Relaxed structures from a DFT study of these cases:
- (cyclopentadienyl)tris(dimethylamido)hafnium adsorbed on a full inhibitor layer of pivalic acid (bound by tBuCOOH + OH* → C5H9O2* + H2O; 3.3 per nm²) on amorphous HfO2 with 6.7 OH per nm²
- the reaction O-H* + HfCp(NMe2)3 → O-Hf(C5H5)(NMe2)2* + HNMe2 (HfCp(NMe2)3 = (cyclopentadienyl)tris(dimethylamido)hafnium) at a full inhibitor layer of pivalic acid (bound by tBuCOOH + OH* → C5H9O2* + H2O; 3.3 per nm²) on amorphous HfO2 with 6.7 OH per nm²
- the reaction [C5H9O2]* + HfCp(NMe2)3 → NMe2* + [C5H9O2]Hf(C5H5)(NMe2)2* (HfCp(NMe2)3 = (cyclopentadienyl)tris(dimethylamido)hafnium) at a full inhibitor layer of pivalic acid (bound by tBuCOOH + OH* → C5H9O2* + H2O; 3.3 per nm²) on amorphous HfO2 with 6.7 OH per nm²
- (cyclopentadienyl)tris(dimethylamido)hafnium adsorbed on a full inhibitor layer of pivalic acid (bound by tBuCOOH + OH* → C5H9O2* + H2O; 3.3 per nm²), less one molecule per cell, on amorphous HfO2 with 6.7 OH per nm²
- the reaction [C5H9O2]* + HfCp(NMe2)3 → NMe2* + [C5H9O2]Hf(C5H5)(NMe2)2* (HfCp(NMe2)3 = (cyclopentadienyl)tris(dimethylamido)hafnium) at a full inhibitor layer of pivalic acid (bound by tBuCOOH + OH* → C5H9O2* + H2O; 3.3 per nm²), less one molecule per cell, on amorphous HfO2 with 6.7 OH per nm²
- the reaction O-H* + HfCp(NMe2)3 → O-Hf(C5H5)(NMe2)2* + HNMe2 (HfCp(NMe2)3 = (cyclopentadienyl)tris(dimethylamido)hafnium) at a full inhibitor layer of pivalic acid (bound by tBuCOOH + OH* → C5H9O2* + H2O; 3.3 per nm²), less one molecule per cell, on amorphous HfO2 with 6.7 OH per nm²

They can include metastable forms and reference structures, such as a clean host or a free molecule. Learned potentials proposed many of the starting structures, and made any amorphous part.

A slab (C26H61Hf29N3O66), relaxed in r2SCAN+rVV10 with the first 49 atoms held:
185
Lattice="11.0452 0 0 -0.3012 10.8186 0 0 0 32.5" pbc="T T F"
H 3.936 6.808 6
O 4.147 7.473 6.655
H 0.503 1.544 7.021
H 2.618 3.776 7.005
O 1.034 0.885 7.479
O 1.971 3.436 7.627
H 6.892 8.544 7.691
O 1.544 9.102 7.869
O 9.528 8.735 8.066
Hf 3.057 7.979 8.209
H 4.377 10.627 8.22
O 2.018 6.307 8.3
O 4.565 9.685 8.312
O 6.901 8.257 8.61
Hf -0.088 9.996 8.559
O 10.165 4.413 8.75
Hf 2.333 1.742 8.914
O 4.261 1.958 8.916
Hf 1.026 4.792 8.981
H 6.879 6.044 8.958
O 9.872 0.572 9.287
O 6.962 5.309 9.578
O 7.571 2.533 9.751
Hf 8.725 8.243 9.782
O 1.72 0.124 9.932
Hf 5.617 9.168 10.042
O 1.548 3.061 10.13
Hf 8.717 4.309 10.109
O 3.958 7.954 10.117
Hf 5.618 2.347 10.356
O 9.403 6.454 10.389
O 10.53 9.066 10.431
O 5.564 0.263 10.567
Hf 8.797 1.012 10.78
O 7.66 9.826 10.836
O 0.983 5.385 10.872
O 5.046 4.194 10.951
O 6.887 7.56 10.973
O 9.74 2.813 11.216
Hf 6.206 5.764 11.69
O 1.466 8.172 11.661
Hf 0.733 10.249 11.7
Hf -0.152 6.857 11.828
Hf 0.517 3.438 11.92
O 7.726 4.499 11.956
O 4.279 2.079 12.061
O 6.846 1.814 12.203
Hf 3.387 7.977 12.179
O 5.192 9.052 12.168
O 10.006 0.183 12.249
O 1.037 1.5 12.381
O 4.182 6.151 12.368
O 10.272 5.025 12.599
O 2.823 10.188 12.62
Hf 5.119 0.307 12.683
Hf 4.041 3.962 12.787
O 9.402 8.116 12.763
Hf 7.36 8.698 12.75
O 2.05 4.108 13.151
O 6.789 6.872 13.459
O 6.641 10.46 13.525
Hf 7.449 3.198 13.568
O 5.794 4.363 13.577
O 0.464 9.917 13.726
O 0.391 6.835 13.881
Hf 10.796 1.065 14.003
O 8.871 1.766 14.242
O -0.028 3.14 14.214
O 2.983 8.089 14.26
O 3.833 2.818 14.57
Hf 10.236 5.131 14.587
O 4.399 0.208 14.712
Hf 10.125 8.617 14.71
O 8.268 4.737 14.828
O 7.914 8.746 14.833
Hf 2.25 10.069 14.774
O 6.571 1.963 15.031
H 5.074 6.103 15.043
Hf 7.891 0.201 15.143
Hf 1.899 3.345 15.067
O 1.597 1.19 15.167
O 3.197 5.223 15.285
Hf 7.488 6.681 15.382
Hf 1.837 6.832 15.374
O 9.597 10.528 15.359
O 9.531 6.85 15.566
O 0.767 4.997 15.845
O 0.871 8.583 15.828
Hf 4.842 1.811 15.925
O 5.51 6.196 15.911
O 6.657 0.136 16.779
O 3.005 3.217 16.924
O 2.882 9.802 16.928
O 5.543 3.577 17.046
H 6.466 3.851 16.957
Hf 4.103 5.103 17.065
O 2.855 6.842 17.239
O 7.299 7.865 17.239
H 6.229 10.085 17.182
O 7.78 5.747 17.478
H 9.477 1.588 17.61
H 3.001 7.717 17.617
O 4.033 0.903 17.657
H 10.719 0.336 17.753
H 2.73 2.882 17.785
C 7.785 6.921 17.949
C 3.23 10.578 17.856
H 10.426 6.935 18.224
H 9.876 8.616 18.155
C 9.919 0.847 18.308
H 9.15 0.104 18.532
H 0.078 3.21 18.49
H 1.22 1.861 18.578
C 9.915 7.723 18.782
H 1.717 8.482 18.806
H 4.406 8.367 18.941
O 3.31 4.607 19.046
O 5.02 5.961 19.013
H 7.006 0.965 19.134
C 0.437 2.396 19.146
C 8.51 7.277 19.224
H 7.632 9.254 19.234
H 0.939 9.982 19.287
C 3.098 10.12 19.301
H 5.248 9.848 19.411
N 10.424 1.479 19.511
H 7.755 3.493 19.5
C 1.801 9.336 19.476
H 9.221 5.285 19.647
C 4.342 9.258 19.568
C 4.156 5.32 19.683
H 10.502 7.957 19.673
C 7.799 8.428 19.927
H 0.904 2.848 20.022
H 2.548 1.128 20.124
H 4.317 1.092 20.141
C 7.116 1.449 20.096
C 8.63 6.063 20.131
C 3.42 0.488 20.265
C 7.512 2.793 20.287
H 6.829 8.108 20.311
H 7.646 5.655 20.357
H 1.727 8.976 20.503
H 4.337 8.933 20.612
H 8.405 8.801 20.754
H 1.89 5.805 20.911
H 9.12 6.346 21.066
H 2.885 7.247 21.147
H 10.388 4.26 21.206
C 4.016 5.388 21.192
H 3.396 0.114 21.293
Hf 9.395 1.451 21.305
H 2.962 3.484 21.295
C 6.895 0.873 21.366
H 5.389 7.052 21.441
H 4.715 3.347 21.506
C 2.743 6.211 21.455
H 0.253 10.494 21.495
H 6.295 10.67 21.551
C 7.533 3.049 21.682
C 3.84 3.962 21.73
H 6.113 5.468 21.73
H 10.618 8.882 21.781
C 5.209 6.061 21.856
H 7.812 3.977 22.157
C 10.771 4.003 22.197
H 0.789 4.279 22.217
C 10.675 9.91 22.177
C 7.146 1.86 22.35
N 9.362 10.51 22.317
N 10.596 2.597 22.482
H 2.518 6.2 22.525
H 3.718 3.999 22.815
H 10.255 4.644 22.932
H 5.018 6.164 22.927
H 8.429 8.72 22.964
H 0.153 9.853 23.145
C 8.576 9.768 23.275
H 7.078 1.732 23.42
H 7.593 10.215 23.416
C 0.123 2.265 23.769
H 1.202 2.484 23.79
H -0.018 1.208 23.992
H 9.075 9.738 24.256
H 10.707 2.85 24.58

A slab (C15H38Hf28O66), relaxed in r2SCAN+rVV10 with the first 49 atoms held:
147
Lattice="11.0452 0 0 -0.3012 10.8186 0 0 0 30" pbc="T T F"
H 3.936 6.808 6
O 4.147 7.473 6.655
H 0.503 1.544 7.021
H 2.618 3.776 7.005
O 1.034 0.885 7.479
O 1.971 3.436 7.627
H 6.892 8.544 7.691
O 1.544 9.102 7.87
O 9.528 8.735 8.066
Hf 3.057 7.979 8.209
H 4.377 10.627 8.22
O 2.018 6.307 8.3
O 4.565 9.685 8.312
O 6.901 8.257 8.61
Hf -0.088 9.996 8.559
O 10.165 4.413 8.75
Hf 2.333 1.742 8.914
O 4.261 1.958 8.916
Hf 1.026 4.792 8.981
H 6.879 6.044 8.958
O 9.872 0.572 9.287
O 6.962 5.309 9.578
O 7.571 2.533 9.751
Hf 8.725 8.243 9.782
O 1.72 0.124 9.932
Hf 5.617 9.168 10.042
O 1.548 3.061 10.13
Hf 8.717 4.309 10.109
O 3.958 7.954 10.117
Hf 5.618 2.347 10.356
O 9.403 6.454 10.389
O 10.53 9.066 10.431
O 5.564 0.263 10.567
Hf 8.797 1.012 10.78
O 7.66 9.826 10.836
O 0.983 5.385 10.872
O 5.046 4.194 10.951
O 6.887 7.56 10.973
O 9.74 2.813 11.216
Hf 6.206 5.764 11.69
O 1.466 8.172 11.661
Hf 0.733 10.249 11.7
Hf -0.152 6.857 11.828
Hf 0.517 3.438 11.92
O 7.726 4.499 11.956
O 4.279 2.079 12.061
O 6.846 1.814 12.203
Hf 3.387 7.977 12.179
O 5.192 9.052 12.168
O 10.003 0.184 12.25
O 1.037 1.497 12.382
O 4.182 6.153 12.371
O 10.272 5.022 12.585
O 2.821 10.187 12.623
Hf 5.124 0.313 12.687
Hf 4.047 3.962 12.798
O 9.394 8.118 12.775
Hf 7.358 8.69 12.759
O 2.054 4.104 13.156
O 6.785 6.869 13.462
O 6.646 10.456 13.531
Hf 7.452 3.2 13.558
O 5.801 4.365 13.577
O 0.455 9.916 13.728
O 0.393 6.828 13.873
Hf 10.793 1.063 14.003
O -0.025 3.136 14.207
O 8.869 1.76 14.251
O 2.982 8.088 14.268
O 3.84 2.822 14.592
Hf 10.246 5.125 14.569
O 4.391 0.212 14.715
Hf 10.112 8.617 14.724
O 8.28 4.739 14.781
Hf 2.246 10.068 14.763
O 7.894 8.732 14.872
O 6.558 1.961 14.987
Hf 7.884 0.205 15.149
Hf 1.907 3.339 15.074
H 5.002 6.389 15.095
O 1.596 1.194 15.168
O 3.209 5.247 15.287
Hf 7.496 6.646 15.384
Hf 1.821 6.828 15.377
O 9.587 10.531 15.372
O 9.54 6.832 15.557
O 0.769 4.992 15.837
O 0.851 8.575 15.825
Hf 4.871 1.805 15.94
O 5.477 6.353 15.944
O 6.614 0.261 16.773
O 2.801 9.842 16.93
O 2.98 3.265 16.954
O 5.544 3.61 17.024
H 6.472 3.887 17.015
Hf 4.12 5.144 17.055
O 7.709 5.497 17.326
O 2.789 6.827 17.267
H 6.173 10.315 17.341
O 7.563 7.672 17.387
O 4.017 0.905 17.676
H 2.928 7.684 17.684
H 2.731 2.931 17.822
C 3.049 10.663 17.848
C 7.892 6.589 17.956
H 10.424 5.791 18.281
H 10.352 7.556 18.317
H 0.505 10.007 18.696
H 1.468 8.546 18.785
O 5.011 6.149 18.941
C 10.132 6.651 18.887
O 3.447 4.636 19.094
C 8.64 6.591 19.27
C 1.307 9.518 19.251
C 2.571 10.376 19.267
H 1.787 1.426 19.522
H 8.715 4.434 19.472
H 3.951 8.685 19.45
H 8.561 8.738 19.553
C 4.221 5.473 19.665
H 10.737 6.658 19.797
C 2.602 0.874 20
H 3.487 1.509 20.018
C 8.354 5.297 20.031
C 3.725 9.629 19.955
H 4.633 10.237 19.968
C 8.267 7.831 20.081
H 7.282 5.165 20.188
H 7.192 7.876 20.255
H 0.967 9.351 20.277
H 2.3 0.663 21.028
H 8.854 5.318 21.002
H 2.453 7.043 20.953
H 8.778 7.81 21.047
H 3.448 9.405 20.987
H 1.949 5.354 21.094
C 4.107 5.628 21.171
H 5.031 7.595 21.224
H 3.601 3.529 21.44
C 2.667 6.093 21.449
H 5.331 3.873 21.592
H 6.131 6.279 21.623
C 5.106 6.634 21.729
C 4.329 4.25 21.809
H 2.533 6.231 22.524
H 4.91 6.787 22.792
H 4.226 4.332 22.894

A slab (C15H38Hf28O66), relaxed in r2SCAN+rVV10 with the first 49 atoms held:
147
Lattice="11.0452 0 0 -0.3012 10.8186 0 0 0 30" pbc="T T F"
H 3.936 6.808 6
O 4.147 7.473 6.655
H 0.503 1.544 7.021
H 2.618 3.776 7.005
O 1.034 0.885 7.479
O 1.971 3.436 7.627
H 6.892 8.544 7.691
O 1.544 9.102 7.87
O 9.528 8.735 8.066
Hf 3.057 7.979 8.209
H 4.377 10.627 8.22
O 2.018 6.307 8.3
O 4.565 9.685 8.312
O 6.901 8.257 8.61
Hf -0.088 9.996 8.559
O 10.165 4.413 8.75
Hf 2.333 1.742 8.914
O 4.261 1.958 8.916
Hf 1.026 4.792 8.981
H 6.879 6.044 8.958
O 9.872 0.572 9.287
O 6.962 5.309 9.578
O 7.571 2.533 9.751
Hf 8.725 8.243 9.782
O 1.72 0.124 9.932
Hf 5.617 9.168 10.042
O 1.548 3.061 10.13
Hf 8.717 4.309 10.109
O 3.958 7.954 10.117
Hf 5.618 2.347 10.356
O 9.403 6.454 10.389
O 10.53 9.066 10.431
O 5.564 0.263 10.567
Hf 8.797 1.012 10.78
O 7.66 9.826 10.836
O 0.983 5.385 10.872
O 5.046 4.194 10.951
O 6.887 7.56 10.973
O 9.74 2.813 11.216
Hf 6.206 5.764 11.69
O 1.466 8.172 11.661
Hf 0.733 10.249 11.7
Hf -0.152 6.857 11.828
Hf 0.517 3.438 11.92
O 7.726 4.499 11.956
O 4.279 2.079 12.061
O 6.846 1.814 12.203
Hf 3.387 7.977 12.179
O 5.192 9.052 12.168
O 10.001 0.184 12.253
O 1.035 1.494 12.379
O 4.183 6.154 12.374
O 10.27 5.023 12.583
O 2.821 10.188 12.615
Hf 5.127 0.314 12.684
Hf 4.049 3.96 12.803
O 9.394 8.117 12.774
Hf 7.359 8.691 12.759
O 2.056 4.1 13.154
O 6.789 6.87 13.463
O 6.647 10.457 13.533
Hf 7.452 3.2 13.559
O 5.804 4.366 13.578
O 0.454 9.915 13.731
O 0.394 6.827 13.871
Hf 10.793 1.063 14.003
O -0.029 3.136 14.2
O 8.866 1.756 14.255
O 2.974 8.097 14.27
O 3.845 2.825 14.601
Hf 10.245 5.123 14.567
O 4.393 0.219 14.704
Hf 10.11 8.616 14.725
O 8.28 4.734 14.787
Hf 2.252 10.071 14.753
O 7.896 8.734 14.872
O 6.556 1.967 14.991
Hf 1.907 3.339 15.07
H 5.008 6.362 15.078
Hf 7.882 0.205 15.153
O 1.592 1.201 15.164
O 3.211 5.255 15.277
Hf 7.496 6.644 15.386
Hf 1.818 6.828 15.38
O 9.588 10.533 15.381
O 9.538 6.829 15.554
O 0.768 4.986 15.832
O 0.834 8.562 15.839
Hf 4.876 1.794 15.949
O 5.479 6.338 15.93
O 6.59 0.268 16.768
O 2.77 9.925 16.89
O 2.972 3.276 16.954
O 5.545 3.597 17.032
H 6.474 3.87 17.017
Hf 4.125 5.138 17.047
O 7.712 5.504 17.342
O 2.77 6.79 17.27
H 6.121 10.33 17.339
O 7.568 7.681 17.381
O 4.001 0.939 17.727
H 2.732 2.947 17.826
H 2.845 7.565 17.832
H 0.252 10.677 17.763
C 2.907 10.775 17.807
C 7.911 6.603 17.954
H 10.467 7.325 18.172
H 1.03 1.465 18.33
H 10.365 5.567 18.293
C 0.958 0.412 18.613
H 1.352 8.651 18.618
C 10.177 6.5 18.827
O 4.988 6.19 18.894
C 2.025 10.663 19.043
O 3.475 4.632 19.107
C 8.698 6.619 19.247
H 8.826 8.777 19.388
C 1.843 9.195 19.425
H 0.261 0.335 19.451
H 8.499 4.483 19.569
C 4.214 5.521 19.644
H 10.807 6.525 19.72
H 2.805 8.726 19.657
H 3.006 1.703 19.952
C 8.479 7.935 19.988
C 8.311 5.414 20.103
C 2.896 0.648 20.208
H 7.423 8.095 20.208
H 1.215 9.12 20.316
H 7.252 5.447 20.358
H 3.88 0.275 20.502
H 9.034 7.925 20.929
H 8.894 5.413 21.027
H 2.204 6.787 21.002
H 2.228 0.57 21.067
C 4.113 5.739 21.143
H 4.569 7.863 21.068
H 2.053 5.036 21.185
H 5.969 6.843 21.384
H 4.08 3.595 21.517
C 2.628 5.909 21.493
H 5.701 4.302 21.585
C 4.906 6.963 21.584
C 4.65 4.471 21.826
H 2.524 6.039 22.572
H 4.775 7.114 22.658
H 4.562 4.58 22.91

A slab (C15H38Hf28O66), relaxed in r2SCAN+rVV10 with the first 49 atoms held:
147
Lattice="11.0452 0 0 -0.3012 10.8186 0 0 0 30" pbc="T T F"
H 3.936 6.808 6
O 4.147 7.473 6.655
H 0.503 1.544 7.021
H 2.618 3.776 7.005
O 1.034 0.885 7.479
O 1.971 3.436 7.627
H 6.892 8.544 7.691
O 1.544 9.102 7.87
O 9.528 8.735 8.066
Hf 3.057 7.979 8.209
H 4.377 10.627 8.22
O 2.018 6.307 8.3
O 4.565 9.685 8.312
O 6.901 8.257 8.61
Hf -0.088 9.996 8.559
O 10.165 4.413 8.75
Hf 2.333 1.742 8.914
O 4.261 1.958 8.916
Hf 1.026 4.792 8.981
H 6.879 6.044 8.958
O 9.872 0.572 9.287
O 6.962 5.309 9.578
O 7.571 2.533 9.751
Hf 8.725 8.243 9.782
O 1.72 0.124 9.932
Hf 5.617 9.168 10.042
O 1.548 3.061 10.13
Hf 8.717 4.309 10.109
O 3.958 7.954 10.117
Hf 5.618 2.347 10.356
O 9.403 6.454 10.389
O 10.53 9.066 10.431
O 5.564 0.263 10.567
Hf 8.797 1.012 10.78
O 7.66 9.826 10.836
O 0.983 5.385 10.872
O 5.046 4.194 10.951
O 6.887 7.56 10.973
O 9.74 2.813 11.216
Hf 6.206 5.764 11.69
O 1.466 8.172 11.661
Hf 0.733 10.249 11.7
Hf -0.152 6.857 11.828
Hf 0.517 3.438 11.92
O 7.726 4.499 11.956
O 4.279 2.079 12.061
O 6.846 1.814 12.203
Hf 3.387 7.977 12.179
O 5.192 9.052 12.168
O 10.003 0.183 12.251
O 1.037 1.496 12.38
O 4.182 6.153 12.37
O 10.27 5.023 12.583
O 2.822 10.189 12.624
Hf 5.121 0.311 12.688
Hf 4.048 3.963 12.797
O 9.394 8.119 12.775
Hf 7.357 8.69 12.758
O 2.055 4.106 13.152
O 6.786 6.87 13.465
O 6.644 10.454 13.531
Hf 7.451 3.199 13.559
O 5.801 4.365 13.577
O 0.457 9.914 13.731
O 0.391 6.828 13.871
Hf 10.793 1.061 14.002
O -0.028 3.135 14.197
O 8.869 1.759 14.252
O 2.982 8.093 14.269
O 3.838 2.819 14.586
Hf 10.242 5.123 14.568
O 4.391 0.206 14.723
Hf 10.113 8.616 14.723
O 8.276 4.737 14.788
Hf 2.245 10.067 14.774
O 7.897 8.732 14.871
O 6.555 1.96 14.983
Hf 7.886 0.203 15.147
Hf 1.904 3.335 15.064
H 5.008 6.372 15.095
O 1.59 1.195 15.169
O 3.217 5.249 15.276
Hf 7.495 6.648 15.387
Hf 1.824 6.822 15.368
O 9.59 10.53 15.375
O 9.54 6.83 15.556
O 0.77 4.983 15.825
O 0.853 8.569 15.83
Hf 4.87 1.806 15.938
O 5.479 6.343 15.947
O 6.632 0.264 16.776
O 2.98 3.259 16.941
O 5.545 3.606 17.026
H 6.474 3.881 17.01
O 2.768 9.883 16.959
Hf 4.116 5.137 17.051
O 7.724 5.514 17.35
O 2.751 6.778 17.264
O 7.566 7.69 17.382
H 6.193 10.325 17.353
O 4.058 0.916 17.692
H 2.712 2.926 17.803
H 2.776 7.568 17.809
C 3.076 10.683 17.874
C 7.914 6.615 17.958
H 10.431 7.453 18.198
H 10.422 5.691 18.291
H 1.226 8.882 18.679
H 1.021 0.695 18.784
C 10.18 6.604 18.837
O 4.975 6.156 18.931
O 3.449 4.606 19.097
C 8.697 6.643 19.253
C 2.574 10.47 19.301
H 8.708 8.804 19.426
C 1.816 0.746 19.532
H 2.274 1.738 19.506
H 2.708 8.317 19.493
C 1.939 9.097 19.475
H 8.638 4.495 19.551
C 4.208 5.46 19.661
H 10.804 6.648 19.735
C 8.415 7.935 20.016
C 8.363 5.405 20.084
H 4.524 9.923 20.097
H 4.473 0.835 20.18
H 7.294 5.359 20.295
H 7.355 8.033 20.253
C 3.737 10.66 20.279
H 1.417 9.044 20.433
H 1.368 0.614 20.519
H 8.985 7.941 20.948
H 8.908 5.435 21.031
H 2.088 4.885 21.227
C 4.148 5.588 21.172
H 2.241 6.645 21.174
H 4.596 7.713 21.215
H 3.382 10.53 21.304
H 4.121 3.427 21.42
H 6.009 6.682 21.43
H 5.747 4.124 21.464
C 2.676 5.731 21.582
C 4.951 6.785 21.666
C 4.708 4.281 21.757
H 2.607 5.777 22.671
H 4.665 4.326 22.848
H 4.848 6.87 22.75

A slab (C26H61Hf29N3O66), relaxed in r2SCAN+rVV10 with the first 49 atoms held:
185
Lattice="11.0452 0 0 -0.3012 10.8186 0 0 0 32.5" pbc="T T F"
H 3.936 6.808 6
O 4.147 7.473 6.655
H 0.503 1.544 7.021
H 2.618 3.776 7.005
O 1.034 0.885 7.479
O 1.971 3.436 7.627
H 6.892 8.544 7.691
O 1.544 9.102 7.869
O 9.528 8.735 8.066
Hf 3.057 7.979 8.209
H 4.377 10.627 8.22
O 2.018 6.307 8.3
O 4.565 9.685 8.312
O 6.901 8.257 8.61
Hf -0.088 9.996 8.559
O 10.165 4.413 8.75
Hf 2.333 1.742 8.914
O 4.261 1.958 8.916
Hf 1.026 4.792 8.981
H 6.879 6.044 8.958
O 9.872 0.572 9.287
O 6.962 5.309 9.578
O 7.571 2.533 9.751
Hf 8.725 8.243 9.782
O 1.72 0.124 9.932
Hf 5.617 9.168 10.042
O 1.548 3.061 10.13
Hf 8.717 4.309 10.109
O 3.958 7.954 10.117
Hf 5.618 2.347 10.356
O 9.403 6.454 10.389
O 10.53 9.066 10.431
O 5.564 0.263 10.567
Hf 8.797 1.012 10.78
O 7.66 9.826 10.836
O 0.983 5.385 10.872
O 5.046 4.194 10.951
O 6.887 7.56 10.973
O 9.74 2.813 11.216
Hf 6.206 5.764 11.69
O 1.466 8.172 11.661
Hf 0.733 10.249 11.7
Hf -0.152 6.857 11.828
Hf 0.517 3.438 11.92
O 7.726 4.499 11.956
O 4.279 2.079 12.061
O 6.846 1.814 12.203
Hf 3.387 7.977 12.179
O 5.192 9.052 12.168
O 10 0.183 12.235
O 1.035 1.497 12.361
O 4.181 6.156 12.359
O 10.258 5.033 12.567
O 2.831 10.197 12.64
Hf 5.133 0.3 12.703
Hf 4.031 3.979 12.762
O 9.381 8.118 12.782
Hf 7.331 8.698 12.799
O 2.039 4.151 13.135
O 6.771 6.864 13.492
Hf 7.423 3.178 13.575
O 5.777 4.344 13.582
O 6.591 10.418 13.637
O 0.456 9.9 13.715
O 0.399 6.83 13.864
Hf 10.757 1.06 13.964
O -0.047 3.137 14.148
O 8.851 1.782 14.294
O 2.994 8.101 14.278
O 3.774 2.837 14.518
Hf 10.233 5.113 14.543
Hf 10.105 8.595 14.708
O 4.381 0.196 14.778
O 8.265 4.73 14.771
Hf 2.213 10.087 14.79
O 7.905 8.679 14.927
O 6.506 1.925 15.037
Hf 1.857 3.34 15.016
O 1.571 1.206 15.101
H 4.999 6.497 15.247
Hf 7.915 0.22 15.28
O 3.223 5.283 15.286
O 9.604 10.514 15.284
Hf 7.509 6.62 15.413
Hf 1.824 6.84 15.355
O 9.561 6.795 15.542
O 0.773 4.972 15.793
O 0.865 8.577 15.826
Hf 4.766 1.877 15.881
O 5.501 6.357 16.07
H 9.746 2.317 16.923
O 2.957 3.184 16.874
O 5.479 3.648 16.943
H 6.399 3.946 16.927
H 0.244 1.458 16.97
O 2.524 10.194 17.023
Hf 4.027 5.112 17.08
O 7.41 0.312 17.161
H 5.39 9.746 17.249
O 7.782 5.393 17.32
O 2.738 6.81 17.28
H -0.161 10.256 17.322
O 7.936 7.542 17.504
C 10.474 1.833 17.597
H 5.446 8.012 17.635
O 4.233 0.952 17.712
H 2.612 2.905 17.731
H 9.325 9.561 17.702
C 3.36 0.052 17.931
H 10.853 5.634 17.851
H 7.907 3.276 18.033
C 8.23 6.395 17.962
H 2.592 7.469 17.964
C 5.366 9.016 18.048
C 10.102 10.248 18.081
H 10.895 2.629 18.224
H 9.792 4.294 18.235
N 9.906 0.759 18.377
H 7.278 8.891 18.487
C 10.245 5.189 18.638
H 10.524 7.799 18.621
H 4.423 9.072 18.582
H 1.359 9.026 18.807
H 5.561 2.375 18.993
C 7.727 2.879 19.016
O 3.107 4.511 19.026
N 6.468 9.262 19.003
H 10.513 9.783 18.972
Hf 8.032 0.5 19.149
H 0.975 0.865 19.08
O 4.878 5.769 19.081
C 9.195 6.192 19.128
C 2.621 10.694 19.387
H 2.325 1.965 19.46
C 6.495 2.409 19.528
H -0.134 4.921 19.464
C 9.94 7.463 19.477
C 2.033 9.305 19.614
C 1.887 0.982 19.653
C 3.984 5.128 19.715
H 6.168 7.291 19.687
H 2.833 8.562 19.687
H 9.278 8.267 19.804
C 8.701 2.726 20.032
H 9.749 2.958 19.957
H 7.613 5.049 20.146
C 6.312 8.288 20.094
H 4.66 10.384 20.148
H 4.334 1.195 20.321
H 10.631 7.246 20.297
C 4.066 0.145 20.359
C 8.444 5.707 20.38
H 1.48 9.271 20.555
H 10.491 10.658 20.582
H 1.623 0.963 20.713
H 7.19 8.316 20.721
H 5.433 8.536 20.693
C 6.722 1.972 20.858
H 8.067 6.558 20.941
N 8.455 10.266 20.9
H 9.135 5.163 21.026
H 2.05 6.338 21.04
C 8.076 2.191 21.165
C 3.875 5.142 21.228
H 2.181 3.773 21.272
H 3.521 7.293 21.316
C 9.808 10.396 21.382
H 3.428 10.734 21.373
H 5.997 1.54 21.528
H 3.752 2.986 21.463
H 5.751 6.186 21.563
C 3.006 6.367 21.569
C 3.172 3.875 21.714
H 5.883 4.427 21.657
H 6.551 10.112 21.823
C 5.243 5.281 21.888
H 10.171 9.466 21.857
H 8.567 1.934 22.091
C 7.615 10.078 22.065
H 10.202 0.369 22.153
H 2.804 6.372 22.643
H 7.804 9.113 22.57
H 8.095 0.038 22.828
H 3.068 3.917 22.8
H 5.115 5.33 22.972
